Relaxed crystal structures

SiS2 (P-3m1), relaxed in r2SCAN:
{"group": "P-3m1", "cell": {"a": 3.289, "c": 6.207}, "sites": [["Si", "1a", 0, 0, 0], ["S", "2d", "1/3", "2/3", 0.2113]]}

AlSiS3 (R-3), relaxed in r2SCAN:
{"group": "R-3", "cell": {"a": 5.958, "c": 19.662}, "sites": [["Al", "6c", 0, 0, 0.3336], ["Si", "6c", 0, 0, 0.0562], ["S", "18f", 0.3525, 0.0008, 0.078]]}

SiBS3 (P-3), relaxed in r2SCAN:
{"group": "P-3", "cell": {"a": 5.749, "c": 7.341}, "sites": [["B", "2d", "2/3", "1/3", 0.2383], ["Si", "2c", 0, 0, 0.1595], ["S", "6g", 0.3592, 0.0115, 0.2577]]}

SiS2 (Pmna), relaxed in r2SCAN:
{"group": "Pmna", "cell": {"a": 10.339, "b": 5.894, "c": 4.822}, "sites": [["Si", "4e", 0.1327, 0, 0], ["S", "4g", 0.25, 0.2189, 0.25], ["S", "4h", 0, 0.783, 0.2111]]}
